Relaxed surfaces of Lu2Mg2HfGa2GeO12 (Ibca)

Miller indices refer to the conventional cell with roughly a = 12.2 Å, b = 12.2 Å, c = 12.1 Å. A slab's termination, or an adsorbate's site, needn't be the most stable one. Unless it was free, the lattice is the bulk crystal's, which may come from another functional.

A (110) slab (16 Ga, 8 Ge, 8 Hf, 16 Lu, 16 Mg and 96 O atoms), relaxed in r2SCAN with the first 82 atoms held:
160
Lattice="10.6371 0 0 -3.6667 9.9851 0 0 0 32.6879" pbc="T T F"
O 4.826 4.896 11.985
O 7.487 5.001 11.981
O 10.185 0.824 12.258
O 2.154 9.156 12.305
Ge -0.856 2.515 12.591
Mg 0.812 4.905 12.591
Ge 2.629 7.507 12.591
Mg 4.298 9.898 12.591
O 8.054 2.312 12.925
O 4.34 7.63 12.878
O 2.268 1.218 13.202
O -0.58 8.669 13.198
Lu 4.427 0.622 13.644
O 6.976 7.179 13.649
O 5.411 2.809 13.655
Ga 4.386 4.364 13.715
Ga 7.92 5.609 13.654
Lu -2.796 9.377 13.751
O -0.001 3.235 13.924
O 1.696 6.75 13.892
O 2.586 4.212 13.984
O -0.912 5.759 14.047
O 5.698 9.465 14.44
O 6.609 0.508 14.497
Mg 1.778 2.471 14.772
Hf 7.097 2.471 14.772
Hf -0.055 7.464 14.772
Mg 5.263 7.464 14.772
O 7.584 4.435 15.047
O 4.828 5.463 15.104
O 0.802 9.169 15.497
O 0.97 0.731 15.56
O 3.557 1.708 15.62
O -1.807 8.178 15.652
Ga 9.807 0.579 15.829
Lu 2.685 5.551 15.793
O 8.783 2.133 15.889
Lu -0.871 4.321 15.9
O 3.55 7.749 15.895
Ga 2.606 9.319 15.89
O 1.288 3.725 16.342
O 0.469 6.259 16.346
O 6.139 2.631 16.619
O 6.186 7.298 16.666
Mg 2.744 0.038 16.953
Ge 4.412 2.428 16.953
Mg 6.229 5.03 16.953
Ge 7.897 7.421 16.953
O 8.373 5.772 17.239
O 4.008 4.119 17.286
O 9.368 0.047 17.559
O 3.04 9.927 17.563
Ga 0.866 3.108 18.015
O -0.933 3.453 18.01
O 2.629 6.429 18.016
Lu 4.343 8.106 18.005
Lu 7.939 1.883 18.112
Ga 0.817 6.855 18.076
O 4.031 1.377 18.285
O -2.35 8.557 18.253
O 0.339 8.597 18.345
O 1.348 1.362 18.408
O 7.118 3.865 18.801
O 5.203 6.097 18.858
Mg -1.791 4.963 19.133
Hf 3.528 4.963 19.133
Hf -3.624 9.955 19.133
Mg 1.694 9.955 19.133
O 1.853 3.829 19.408
O -0.063 6.061 19.465
O 6.716 1.328 19.921
O 5.708 8.563 19.858
O 9.405 1.368 20.013
O 3.025 8.548 19.981
Ga 6.239 3.07 20.19
O 4.426 3.497 20.25
Lu -0.884 8.042 20.154
Lu 2.712 1.819 20.261
O 7.988 6.473 20.256
Ga 6.189 6.818 20.251
O -2.312 9.878 20.707
O 0.349 9.984 20.703
O 7.004 6.34 7.233
O 2.266 2.605 7.752
O -0.902 7.673 7.959
Ge -2.597 7.285 8.212
Ge 3.784 2.364 8.416
O 4.388 0.79 8.503
O -3.002 9.017 8.609
Mg 6.367 5.194 8.681
Mg -0.945 9.576 8.726
O -0.526 4.942 8.919
O 2.127 5.197 8.906
O 9.81 1.597 9.176
Lu 0.75 3.388 9.227
O 4.693 3.639 9.191
O 2.457 8.402 9.154
Lu 0.627 6.744 9.279
Ga 4.097 8.01 9.511
Ga 8.15 2.062 9.556
O 7.394 3.683 9.618
O 4.87 6.354 9.647
O 7.626 6.479 9.786
O 1.785 1.04 10.092
Hf 0.041 0.006 10.237
O 0.016 8.799 10.244
Hf 3.417 4.997 10.323
Mg 1.669 9.942 10.319
Mg -1.76 5.028 10.463
O 7.061 1.123 10.636
O 5.285 8.878 10.571
O 2.196 3.542 11.072
O -0.529 3.557 11.258
O -0.395 6.29 11.305
O 2.297 6.386 11.303
O 4.496 1.54 11.491
Ga 2.661 1.807 11.523
Lu 6.209 3.079 11.511
Ga -0.974 8.001 11.52
O -2.769 8.589 11.547
Lu 6.244 6.864 11.55
Mg 0.838 4.881 20.886
O -1.208 4.259 21.036
O 2.894 5.724 20.957
Mg 7.917 0.08 21.244
Ge -0.82 2.568 21.275
Ge 2.67 7.436 21.261
O 0.89 2.739 21.581
O 0.981 7.219 21.736
O 5.662 6.019 21.791
O 6.638 3.584 21.951
O 3.41 2.133 22.349
O -1.338 8.029 22.255
Ga 4.451 0.64 22.369
Lu 7.851 5.611 22.437
O 6.323 0.711 22.606
O 8.91 1.987 22.646
Ga -2.906 9.037 22.593
Lu 4.439 4.203 22.673
O 3.497 8.06 22.655
O 5.773 9.359 22.654
Mg 5.376 7.378 23.19
Mg 1.74 2.391 23.448
O 7.292 7.366 23.504
Hf 0.078 7.552 23.481
O 2.299 4.342 23.551
O 1.156 0.46 23.715
Hf 6.951 2.464 23.695
O -0.587 5.703 23.71
O 0.659 9.475 23.842
Lu 9.774 0.828 24.238
O 5.223 2.982 24.221
O 4.485 5.947 24.23
O 7.991 4.135 24.267
Lu 2.745 9.268 24.257
Ga -0.867 4.103 24.423
Ga 2.74 5.818 24.432
O 0.119 2.715 24.777
O 1.751 7.271 24.809
O 7.683 0.857 24.927

A (110) slab (16 Ga, 8 Ge, 8 Hf, 16 Lu, 16 Mg and 96 O atoms), relaxed in r2SCAN with the first 92 atoms held:
160
Lattice="10.6371 0 0 -3.6667 9.9851 0 0 0 33.4102" pbc="T T F"
O 2.268 1.218 11.985
O -0.58 8.669 11.981
Lu 4.427 0.622 12.426
O 5.411 2.809 12.438
Ga 7.92 5.609 12.437
O 6.976 7.179 12.432
Ga 4.386 4.364 12.498
Lu -2.796 9.377 12.534
O -0.001 3.235 12.707
O 1.696 6.75 12.674
O 2.586 4.212 12.767
O -0.912 5.759 12.83
O 5.698 9.465 13.223
O 6.609 0.508 13.28
Mg 1.778 2.471 13.555
Hf 7.097 2.471 13.555
Hf -0.055 7.464 13.555
Mg 5.263 7.464 13.555
O 7.584 4.435 13.83
O 4.828 5.463 13.887
O 0.97 0.731 14.343
O 0.802 9.169 14.28
O 3.557 1.708 14.403
O -1.807 8.178 14.435
Ga 9.807 0.579 14.612
Lu 2.685 5.551 14.576
O 8.783 2.133 14.671
Lu -0.871 4.321 14.683
O 3.55 7.749 14.677
Ga 2.606 9.319 14.673
O 1.288 3.725 15.125
O 0.469 6.259 15.129
O 6.139 2.631 15.402
O 6.186 7.298 15.449
Mg 2.744 0.038 15.735
Ge 4.412 2.428 15.735
Mg 6.229 5.03 15.735
Ge 7.897 7.421 15.735
O 8.373 5.772 16.022
O 4.008 4.119 16.069
O 9.368 0.047 16.342
O 3.04 9.927 16.346
Ga 0.866 3.108 16.798
O -0.933 3.453 16.793
O 2.629 6.429 16.799
Lu 4.343 8.106 16.787
Lu 7.939 1.883 16.895
Ga 0.817 6.855 16.859
O -2.35 8.557 17.036
O 4.031 1.377 17.068
O 0.339 8.597 17.128
O 1.348 1.362 17.191
O 7.118 3.865 17.584
O 5.203 6.097 17.641
Mg -1.791 4.963 17.916
Hf 3.528 4.963 17.916
Hf -3.624 9.955 17.916
Mg 1.694 9.955 17.916
O 1.853 3.829 18.191
O -0.063 6.061 18.248
O 5.708 8.563 18.641
O 6.716 1.328 18.704
O 9.405 1.368 18.796
O 3.025 8.548 18.764
Lu -0.884 8.042 18.937
Lu 2.712 1.819 19.044
Ga 6.239 3.07 18.973
O 4.426 3.497 19.033
O 7.988 6.473 19.038
Ga 6.189 6.818 19.034
O -2.312 9.878 19.49
O 0.349 9.984 19.486
O -1.317 4.154 19.81
O 3.048 5.806 19.763
Ge -0.842 2.505 20.096
Mg 0.827 4.895 20.096
Ge 2.643 7.498 20.096
Mg 4.312 9.888 20.096
O 0.869 2.627 20.383
O 0.916 7.294 20.43
O 6.586 3.667 20.703
O 5.768 6.201 20.707
Lu 7.926 5.605 21.149
Ga 4.449 0.607 21.159
O 3.505 2.177 21.154
O -1.727 7.792 21.16
Ga -2.752 9.346 21.22
Lu 4.371 4.374 21.256
O 8.863 1.747 21.397
O 3.498 8.218 21.429
O 6.085 9.194 21.489
O 6.254 0.756 21.552
O 2.199 4.991 7.682
O -0.463 4.991 7.763
Ga 7.899 1.658 7.984
Ga 4.244 7.979 8.047
O 2.526 8.247 7.997
O 9.852 1.63 8.077
Lu 0.726 3.333 8.212
Lu 0.775 6.672 8.281
O 4.852 6.294 8.512
O 7.506 3.402 8.607
O 5.768 8.655 8.677
O 1.736 1.108 8.821
O 0.102 8.669 8.908
Hf 0.042 0.16 9.142
Mg 8.875 4.784 9.226
Hf 3.423 5.034 9.202
Mg 1.781 9.763 9.243
O 7.213 0.835 9.659
O 2.349 3.459 9.828
O -0.38 3.586 10.137
O -0.474 6.275 10.106
O 2.225 6.329 10.125
O 4.568 1.437 10.194
Ga 2.745 1.723 10.244
O -2.758 8.494 10.217
Lu 6.379 2.895 10.292
Lu 6.158 6.843 10.336
Ga -0.936 8.051 10.253
O 4.86 4.792 10.713
O 7.513 5.12 10.69
O 10.159 0.782 10.994
O 2.106 9.122 11.165
Ge -0.819 2.479 11.397
Ge 2.629 7.501 11.399
Mg 0.639 5.003 11.528
O 4.373 7.717 11.496
Mg 4.191 9.975 11.597
O 8.086 2.326 11.715
O 2.255 4.5 22.059
O -0.427 5.469 22.057
Mg 5.286 7.512 22.271
Hf 7.097 2.448 22.379
Mg 1.851 2.469 22.448
O 1.321 0.548 22.476
Hf -0.075 7.481 22.457
O 0.374 9.439 22.534
O 7.1 6.863 22.892
O 5.306 3.156 23.042
O 8.016 4.2 22.98
Ga -0.834 4.052 23.134
O 4.476 5.78 23.127
Ga 2.695 5.846 23.18
Lu 9.78 0.457 23.405
O 0.076 2.645 23.534
O 1.705 7.258 23.532
Lu 2.75 9.448 23.465
O 7.777 1.259 23.782
O 4.719 8.731 23.783
Mg 2.45 0.002 24.004
O -1.165 7.744 24.101
O 2.888 1.963 24.156
Ge 7.697 7.553 24.422
Ge 4.54 2.36 24.545
Mg 5.822 5.091 24.525
O 5.215 0.748 24.724
O -3.154 9.277 24.686
O 7.064 6.318 25.433
O 4.922 3.691 25.566

A (100) slab (16 Ga, 8 Ge, 8 Hf, 16 Lu, 16 Mg and 96 O atoms), relaxed in r2SCAN with the first 64 atoms held:
160
Lattice="12.1773 0 0 0 12.3227 0 0 0 27.1976" pbc="T T F"
O 0.688 0.323 11.429
O 6.777 5.838 11.429
O 11.489 6.484 11.429
O 5.401 12 11.429
O 11.022 2.759 11.818
O 4.934 3.403 11.818
O 1.155 8.92 11.818
O 7.244 9.564 11.818
O 8.386 1.179 12.294
O 2.297 4.983 12.294
O 3.791 7.34 12.294
O 9.88 11.144 12.294
Ga 0 1.587 12.611
Lu 6.089 1.638 12.611
Mg 3.044 3.081 12.611
Mg 9.133 3.081 12.611
Lu 0 4.523 12.611
Ga 6.089 4.574 12.611
Ga 0 7.748 12.611
Lu 6.089 7.799 12.611
Mg 3.044 9.242 12.611
Mg 9.133 9.242 12.611
Lu 0 10.685 12.611
Ga 6.089 10.736 12.611
O 3.791 1.179 12.928
O 9.88 4.983 12.928
O 8.386 7.34 12.928
O 2.297 11.144 12.928
O 1.155 2.759 13.404
O 7.244 3.403 13.404
O 11.022 8.92 13.404
O 4.934 9.564 13.404
O 11.489 0.323 13.794
O 5.401 5.838 13.794
O 0.688 6.484 13.794
O 6.777 12 13.794
Ga 3.044 0 14.115
Lu 9.133 0 14.1
Lu 3.044 6.161 14.1
Ga 9.133 6.161 14.115
O 9.525 2.341 14.552
O 3.437 3.82 14.552
O 2.652 8.503 14.552
O 8.741 9.981 14.552
O 5.672 1.927 15.014
O 11.76 4.235 15.014
O 6.506 8.088 15.014
O 0.417 10.396 15.014
O 1.889 0.706 15.379
O 7.977 5.455 15.379
O 10.289 6.868 15.379
O 4.2 11.616 15.379
Hf 0 0 15.698
Hf 6.089 0 15.698
Mg 1.601 3.081 15.698
Ge 4.517 3.081 15.698
Mg 7.69 3.081 15.698
Ge 10.605 3.081 15.698
Hf 0 6.161 15.698
Hf 6.089 6.161 15.698
Ge 1.572 9.242 15.698
Mg 4.487 9.242 15.698
Ge 7.661 9.242 15.698
Mg 10.576 9.242 15.698
O 5.197 6.509 7.644
O 11.286 11.975 7.644
O 7.284 0.33 7.681
O 1.195 5.832 7.681
O 2.561 3.017 8.13
O 8.649 3.144 8.13
Lu 3.125 6.575 8.061
Lu 9.213 11.909 8.061
Ga 2.956 1.249 8.313
Ga 9.044 4.912 8.313
O 3.244 8.701 8.413
O 9.333 9.783 8.413
O 11.868 8.161 8.935
O 5.78 10.323 8.935
O 4.579 1.171 8.992
O 10.667 4.99 8.992
O 8.078 6.249 8.974
O 1.989 12.235 8.974
O 0.082 2.141 9.108
O 6.171 4.02 9.108
Hf 12.106 0.068 9.305
Hf 6.017 6.093 9.305
Hf 0.154 6.171 9.252
Hf 6.242 12.313 9.252
Ge 10.589 9.21 9.492
Ge 4.5 9.273 9.492
Ge 1.467 3.092 9.56
Ge 7.556 3.07 9.56
O 10.12 0.807 9.774
O 4.032 5.354 9.774
Mg 10.548 2.885 9.87
Mg 4.46 3.276 9.87
Mg 1.605 8.966 9.87
Mg 7.694 9.518 9.87
O 1.933 7.004 9.958
O 8.021 11.48 9.958
O 5.587 7.997 10.166
O 11.675 10.487 10.166
O 6.826 1.708 10.312
O 0.738 4.454 10.312
O 9.467 8.448 10.649
O 3.378 10.036 10.649
O 2.662 2.358 10.65
O 8.751 3.804 10.65
Ga 9.129 0.021 11.13
Ga 3.04 6.14 11.13
Lu 9.144 6.199 11.181
Lu 3.055 12.285 11.181
O 7.98 0.624 16.062
O 1.891 5.538 16.062
O 4.199 6.786 16.063
O 10.287 11.698 16.063
O 11.888 2.005 16.346
O 5.8 4.156 16.346
O 0.289 8.167 16.347
O 6.378 10.317 16.347
O 3.53 2.33 16.89
O 9.618 3.832 16.89
O 8.648 8.491 16.889
O 2.559 9.993 16.889
Ga 9.133 0 17.474
Ga 3.044 6.162 17.474
Lu 3.044 0 17.661
O 5.445 0.238 17.685
O 11.534 5.923 17.685
Lu 9.133 6.161 17.661
O 6.733 6.4 17.684
O 0.644 12.084 17.684
O 7.387 2.556 17.944
O 1.298 3.605 17.944
O 4.79 8.718 17.945
O 10.878 9.766 17.945
O 10.131 1.167 18.466
O 4.042 4.994 18.466
O 2.046 7.329 18.466
O 8.135 11.155 18.466
Ga 6.037 1.615 18.618
Lu 0.161 1.758 18.612
Lu 6.249 4.403 18.612
Ga 12.126 4.546 18.618
Ga 6.139 7.776 18.618
Lu 12.016 7.92 18.612
Lu 5.928 10.564 18.612
Ga 0.051 10.708 18.618
Mg 9.28 3.045 18.724
Mg 3.192 3.116 18.724
Mg 2.897 9.207 18.724
Mg 8.985 9.277 18.724
O 2.207 1.376 19.051
O 8.296 4.785 19.051
O 9.97 7.537 19.051
O 3.881 10.947 19.051
O 5.087 2.757 19.549
O 11.176 3.405 19.549
O 7.09 8.918 19.549
O 1.001 9.566 19.549

A (010) slab (16 Ga, 8 Ge, 8 Hf, 16 Lu, 16 Mg and 96 O atoms), relaxed in r2SCAN with the first 64 atoms held:
160
Lattice="12.1773 0 0 0 12.3472 0 0 0 27.5627" pbc="T T F"
O 0.688 1.904 11.871
O 11.489 4.269 11.871
O 5.401 8.078 11.871
O 6.777 10.443 11.871
Hf 0 0 12.194
Hf 6.089 0 12.194
Lu 3.044 1.597 12.194
Ga 9.133 1.583 12.194
Ga 3.044 4.591 12.194
Lu 9.133 4.576 12.194
Hf 0 6.174 12.194
Hf 6.089 6.174 12.194
Lu 3.044 7.771 12.194
Ga 9.133 7.757 12.194
Lu 9.133 10.75 12.194
Ga 3.044 10.764 12.194
O 5.401 1.904 12.517
O 6.777 4.269 12.517
O 0.688 8.078 12.517
O 11.489 10.443 12.517
O 7.977 0.319 12.901
O 4.2 5.855 12.901
O 10.289 6.492 12.901
O 1.889 12.029 12.901
O 9.88 2.77 13.373
O 2.297 3.404 13.373
O 8.386 8.944 13.373
O 3.791 9.577 13.373
Lu 0 3.087 13.832
Ga 6.089 3.087 13.781
Ga 0 9.26 13.781
Lu 6.089 9.26 13.832
O 11.76 0.684 14.121
O 0.417 5.489 14.121
O 6.506 6.858 14.121
O 5.672 11.663 14.121
O 3.437 1.146 14.536
O 8.741 5.028 14.536
O 2.652 7.319 14.536
O 9.525 11.201 14.536
O 7.244 2.294 14.953
O 4.934 3.88 14.953
O 11.022 8.467 14.953
O 1.155 10.053 14.953
Mg 1.601 0 15.275
Ge 4.517 0 15.275
Mg 7.69 0 15.275
Ge 10.605 0 15.275
Mg 3.044 3.087 15.275
Mg 9.133 3.087 15.275
Ge 1.572 6.174 15.275
Mg 4.487 6.174 15.275
Ge 7.661 6.174 15.275
Mg 10.576 6.174 15.275
Mg 3.044 9.26 15.275
Mg 9.133 9.26 15.275
O 1.155 2.294 15.597
O 11.022 3.88 15.597
O 4.934 8.467 15.597
O 7.244 10.053 15.597
O 9.525 1.146 16.014
O 2.652 5.028 16.014
O 8.741 7.319 16.014
O 3.437 11.201 16.014
Ga 0 9.26 7.482
O 0.78 1.101 7.748
O 11.397 5.073 7.748
O 5.142 7.36 7.736
O 7.035 11.161 7.736
Lu 0 3.087 7.847
Lu 6.089 9.26 7.843
O 8.864 1.045 8.575
O 3.313 5.129 8.575
O 9.378 7.13 8.584
O 1.253 8.692 8.613
O 10.924 9.829 8.613
O 2.8 11.391 8.584
O 4.813 2.104 8.929
O 7.364 4.07 8.929
Ge 1.555 0.182 9.015
Ge 10.622 5.991 9.015
Ge 4.442 6.397 9.001
Ge 7.735 12.124 9.001
Mg 8.983 3.005 9.245
Mg 3.194 3.169 9.245
Mg 9.204 9.071 9.253
Mg 2.974 9.45 9.253
Mg 4.394 0.212 9.415
O 10.991 2.36 9.407
O 1.186 3.814 9.407
Mg 7.783 5.962 9.415
O 7.28 8.582 9.401
O 4.898 9.939 9.401
Mg 10.464 0.22 9.488
Mg 1.713 5.954 9.488
O 3.308 7.439 9.921
O 8.869 11.082 9.921
O 2.508 1.288 10
O 9.669 4.885 10
O 6.486 0.373 10.144
O 5.692 5.8 10.144
O 11.943 6.708 10.072
O 0.234 11.813 10.072
Lu 6.089 3.087 10.283
Lu 0 9.26 10.516
Ga 6.089 9.26 10.647
Ga 0 3.087 10.658
O 10.002 8.878 11.048
O 2.175 9.643 11.048
O 8.32 2.707 11.056
O 3.858 3.466 11.056
O 10.299 0.356 11.499
O 1.878 5.817 11.499
O 7.99 6.505 11.46
O 4.188 12.016 11.46
O 5.783 0.553 16.376
O 6.394 5.621 16.376
O 0.274 6.586 16.419
O 11.903 11.935 16.419
Lu 6.089 3.087 16.753
Ga 6.089 9.26 16.785
Ga 0 3.087 16.86
Lu 0 9.26 16.926
O 2.249 8.755 17.177
O 9.928 9.766 17.177
O 3.81 2.721 17.292
O 8.367 3.453 17.292
O 6.96 8.149 17.904
O 5.217 10.372 17.904
O 11.199 1.995 17.971
O 0.978 4.178 17.971
O 4.166 6.582 18.082
O 8.012 11.939 18.082
Hf 6.164 6.373 18.241
Hf 6.013 12.148 18.241
Lu 9.073 1.561 18.276
Lu 3.104 4.612 18.276
Hf 0.005 0.198 18.394
Hf 12.172 5.975 18.394
O 11.369 7.804 18.403
Lu 9.185 7.872 18.409
Lu 2.992 10.649 18.409
O 0.809 10.716 18.403
O 6.48 1.747 18.535
O 5.698 4.426 18.535
Ga 2.808 7.762 18.66
Ga 9.369 10.759 18.66
O 1.741 1.049 18.757
O 10.436 5.124 18.757
Ga 3.447 1.699 18.885
Ga 8.73 4.474 18.885
O 4.242 0.061 19.135
O 7.935 6.113 19.135
O 1.8 6.308 19.215
O 10.377 12.213 19.215
O 3.27 9.109 19.746
O 8.907 9.412 19.746
Ga 6.089 3.087 19.762
O 4.214 2.944 20.049
O 7.963 3.23 20.049

A (001) slab (16 Ga, 8 Ge, 8 Hf, 16 Lu, 16 Mg and 96 O atoms), relaxed in r2SCAN with the first 64 atoms held:
160
Lattice="12.3227 0 0 0 12.3472 0 0 0 27.4467" pbc="T T F"
O 10.396 0.684 11.72
O 4.235 5.489 11.72
O 1.927 6.858 11.72
O 8.088 11.663 11.72
Hf 0 0 12.137
Hf 6.161 0 12.137
Ga 1.587 3.087 12.137
Lu 4.523 3.087 12.137
Ga 7.748 3.087 12.137
Lu 10.685 3.087 12.137
Hf 0 6.174 12.137
Hf 6.161 6.174 12.137
Lu 1.638 9.26 12.137
Ga 4.574 9.26 12.137
Lu 7.799 9.26 12.137
Ga 10.736 9.26 12.137
O 4.235 0.684 12.554
O 10.396 5.489 12.554
O 8.088 6.858 12.554
O 1.927 11.663 12.554
O 0.323 1.904 12.825
O 6.484 4.269 12.825
O 12 8.078 12.825
O 5.838 10.443 12.825
O 8.92 2.294 13.292
O 2.759 3.88 13.292
O 3.403 8.467 13.292
O 9.564 10.053 13.292
Ge 3.081 0 13.709
Mg 9.242 0 13.738
Mg 3.081 6.174 13.738
Ge 9.242 6.174 13.709
O 6.868 0.319 14.025
O 0.706 5.855 14.025
O 5.455 6.492 14.025
O 11.616 12.029 14.025
O 4.983 2.77 14.434
O 11.144 3.404 14.434
O 7.34 8.944 14.434
O 1.179 9.577 14.434
O 2.341 1.146 14.789
O 8.503 5.028 14.789
O 9.981 7.319 14.789
O 3.82 11.201 14.789
Lu 0 1.597 15.181
Ga 6.161 1.583 15.181
Mg 3.081 3.087 15.181
Mg 9.242 3.087 15.181
Ga 0 4.591 15.181
Lu 6.161 4.576 15.181
Lu 0 7.771 15.181
Ga 6.161 7.757 15.181
Mg 3.081 9.26 15.181
Mg 9.242 9.26 15.181
Lu 6.161 10.75 15.181
Ga 0 10.764 15.181
O 9.981 1.146 15.573
O 3.82 5.028 15.573
O 2.341 7.319 15.573
O 8.503 11.201 15.573
O 7.34 2.77 15.928
O 1.179 3.404 15.928
O 4.983 8.944 15.928
O 11.144 9.577 15.928
O 1.341 0.365 7.465
O 7.503 5.809 7.465
O 10.981 6.538 7.465
O 4.82 11.983 7.465
Ge 3.081 0 7.905
Ge 9.242 6.174 7.905
O 7.41 3.049 8.305
O 1.248 3.125 8.305
O 4.913 9.222 8.305
O 11.074 9.298 8.305
Ga 0.488 1.563 8.764
Ga 6.65 4.611 8.764
Ga 11.834 7.736 8.764
Ga 5.673 10.785 8.764
O 3.604 1.326 8.945
O 9.766 4.848 8.945
O 8.718 7.5 8.945
O 2.557 11.021 8.945
Lu 6.001 1.677 9.142
Lu 12.162 4.496 9.142
Lu 6.322 7.851 9.142
Lu 0.16 10.67 9.142
Mg 9.19 2.902 9.157
Mg 3.028 3.271 9.157
Mg 3.133 9.076 9.157
Mg 9.294 9.445 9.157
O 11.212 2.506 9.35
O 5.051 3.667 9.35
O 1.11 8.68 9.35
O 7.272 9.841 9.35
O 8.311 1.113 9.594
O 2.15 5.061 9.594
O 4.011 7.286 9.594
O 10.173 11.234 9.594
O 0.698 0.356 10.215
O 6.859 5.818 10.215
O 11.625 6.529 10.215
O 5.463 11.991 10.215
Ge 9.242 0 10.506
Ge 3.081 6.174 10.506
Mg 3.081 0 10.62
Mg 9.242 6.174 10.62
O 2.806 2.406 11.009
O 8.967 3.768 11.009
O 9.517 8.579 11.009
O 3.356 9.942 11.009
O 6.362 1.969 11.429
O 0.201 4.204 11.429
O 5.96 8.143 11.429
O 12.122 10.378 11.429
O 5.388 0.356 16.32
O 11.55 5.818 16.32
O 6.934 6.53 16.32
O 0.773 11.991 16.32
Ge 9.242 0 16.636
Ge 3.081 6.174 16.636
Mg 3.081 0 17.024
Mg 9.242 6.174 17.024
O 3.486 2.383 17.114
O 9.648 3.791 17.114
O 8.836 8.557 17.114
O 2.675 9.964 17.114
O 11.983 1.834 17.554
O 5.822 4.34 17.554
O 0.339 8.008 17.554
O 6.501 10.513 17.554
O 8.005 0.554 17.798
O 1.844 5.619 17.798
O 4.317 6.728 17.798
O 10.479 11.793 17.798
Lu 1.647 3.027 18.114
Lu 7.808 3.147 18.114
Lu 10.676 9.2 18.114
Lu 4.514 9.321 18.114
Hf 5.93 0.085 18.156
Hf 12.092 6.088 18.156
Hf 6.392 6.259 18.156
Hf 0.231 12.262 18.156
Ga 10.75 2.982 18.357
Ga 4.588 3.192 18.357
Ga 1.573 9.156 18.357
Ga 7.734 9.365 18.357
O 1.856 0.849 18.605
O 8.017 5.325 18.605
O 10.467 7.023 18.605
O 4.306 11.498 18.605
O 5.935 1.988 18.905
O 12.096 4.185 18.905
O 6.388 8.162 18.905
O 0.226 10.359 18.905
Mg 9.242 0 19.3
Mg 3.081 6.174 19.3
O 9.54 2.02 19.362
O 3.378 4.153 19.362
O 2.783 8.194 19.362
O 8.944 10.327 19.362

A (101) slab (16 Ga, 8 Ge, 8 Hf, 16 Lu, 16 Mg and 96 O atoms), relaxed in r2SCAN with the first 92 atoms held:
160
Lattice="10.6371 0 0 -3.4994 10.045 0 0 0 33.4341" pbc="T T F"
O -0.615 5.123 11.955
O 2.068 5.223 12.029
O 9.584 1.614 12.476
Ga 7.78 2.03 12.541
Mg 0.672 3.302 12.457
Ge 4.258 8.312 12.478
O 2.546 8.621 12.514
Lu 0.703 7.059 12.551
O 4.685 3.833 12.75
O 7.346 3.784 12.843
O 7.336 6.519 12.809
O 4.648 6.62 12.82
O -0.09 9.068 13.288
O 1.556 1.258 13.414
Mg 5.123 0.139 13.597
Hf 10.441 0.139 13.597
Hf 3.373 5.162 13.597
Mg 8.692 5.162 13.597
O 5.19 9.065 13.781
O 6.836 1.255 13.907
O 2.099 3.704 14.375
O -0.59 3.804 14.386
O -0.6 6.539 14.352
O 2.061 6.49 14.445
Lu 6.043 3.265 14.643
O 4.2 1.702 14.681
Ge 2.488 2.011 14.717
Mg 6.074 7.021 14.737
Ga -1.034 8.293 14.653
O -2.838 8.709 14.718
O 4.678 5.1 15.166
O 7.361 5.2 15.24
O 9.917 0.908 15.424
O 2.058 9.48 15.499
Lu 7.701 0.077 15.765
Ga 9.569 2.706 15.765
Lu 0.633 5.099 15.765
Ga 2.501 7.728 15.765
O 4.301 7.887 16.03
O 7.757 2.443 16.105
O 2.013 1.442 16.29
O -0.697 8.92 16.364
Mg 4.157 0.825 16.792
O 5.183 3.009 16.811
Ge 7.743 5.836 16.813
O 6.888 7.35 16.849
Ga 4.197 4.576 16.876
Lu -2.88 9.605 16.886
O -0.188 3.518 17.144
O 1.476 6.906 17.085
O 2.398 4.409 17.178
O -1.167 6.024 17.155
O 5.599 9.693 17.623
O 6.378 0.663 17.749
Mg 1.54 2.685 17.932
Hf 6.858 2.685 17.932
Hf -0.21 7.708 17.932
Mg 5.109 7.708 17.932
O 7.338 4.707 18.116
O 4.618 5.723 18.242
O 0.682 0.961 18.687
O 3.268 1.852 18.721
O 0.747 9.391 18.71
O -1.896 8.51 18.78
Ga 9.52 0.794 18.988
Lu 2.46 5.811 18.978
O 3.329 8.065 19.016
O 8.533 2.361 19.053
Mg -1.078 4.545 19.073
Ge 2.474 9.579 19.052
O 0.277 6.495 19.501
O 1.066 3.929 19.575
O 5.96 2.927 19.759
O 5.916 7.529 19.834
Lu 2.447 0.271 20.1
Ga 4.147 2.664 20.1
Lu 6.015 5.293 20.1
Ga 7.716 7.687 20.1
O 3.8 4.462 20.44
O 8.159 5.935 20.365
O 6.355 0.171 20.625
O 9.038 0.27 20.699
Ge 0.591 3.359 21.148
O 2.418 6.707 21.146
Mg 4.143 8.394 21.127
Lu 7.674 2.106 21.222
O -1.121 3.668 21.184
Ga 0.614 7.122 21.211
O -2.481 8.925 21.42
O 3.67 1.566 21.479
O 0.981 1.667 21.49
O 0.18 8.876 21.513
O 6.639 4.086 7.788
O 5.385 6.47 7.78
O 3.519 2.185 8.025
O -1.978 7.662 8.011
Mg 7.269 6.042 8.137
O 0.312 9.194 8.217
Ge 4.358 0.754 8.284
Lu 4.56 4.662 8.342
Ga -2.717 9.213 8.511
O 8.897 2.011 8.588
O 5.997 0.782 8.771
O 6.193 9.297 8.787
O 2.407 4.495 8.92
Hf 7.164 2.66 9.029
O -0.623 5.509 9.031
Hf -0.219 7.43 9.159
Mg 5.263 7.617 9.348
Mg 1.826 2.664 9.352
O 1.461 0.57 9.471
O 5.362 3.406 10.094
O 6.967 6.767 10.093
Lu 9.584 0.887 10.19
O 7.951 4.167 10.249
O 4.366 5.943 10.2
O 1.491 7.224 10.214
Ga 2.55 5.682 10.282
O 0.071 3.003 10.428
Ge -0.965 4.424 10.366
Mg 2.761 9.912 10.694
O 7.45 1.441 10.849
O -0.994 7.973 10.908
O 4.608 8.886 10.866
O 2.534 2.41 11.214
Ga 4.338 2.605 11.372
Lu 6.169 5.139 11.429
Ga 7.837 7.604 11.447
Lu 2.464 0.246 11.551
O 4.656 0.765 11.551
O -3.113 9.4 11.794
O 6.811 4.094 22.038
O 5.062 6.311 22.152
Mg 4.964 0.179 22.267
Mg 8.623 5.187 22.336
Hf 10.509 0.215 22.366
O 1.41 4.313 22.365
Hf 3.204 5.23 22.382
O -0.402 6.402 22.546
O 2.859 8.809 22.932
O 6.391 1.563 23.017
Ga 5.603 3.166 23.039
Ge 6.187 7.156 23.13
O 5.618 8.776 23.14
O 9.118 1.456 23.387
O 3.99 3.64 23.494
Lu -0.836 8.644 23.523
O 7.719 6.714 23.567
Mg 2.552 1.757 23.816
O 1.102 0.118 23.854
O 3.825 0.264 23.901
Lu 7.49 0.005 24.138
O -1.36 4.34 24.134
O 2.647 6.133 24.053
Ga -0.576 2.746 24.245
Lu 0.525 5.422 24.219
Ga 2.232 7.915 24.579
O 1.111 2.995 24.68
O 0.466 7.48 24.876
O 3.329 8.876 25.64
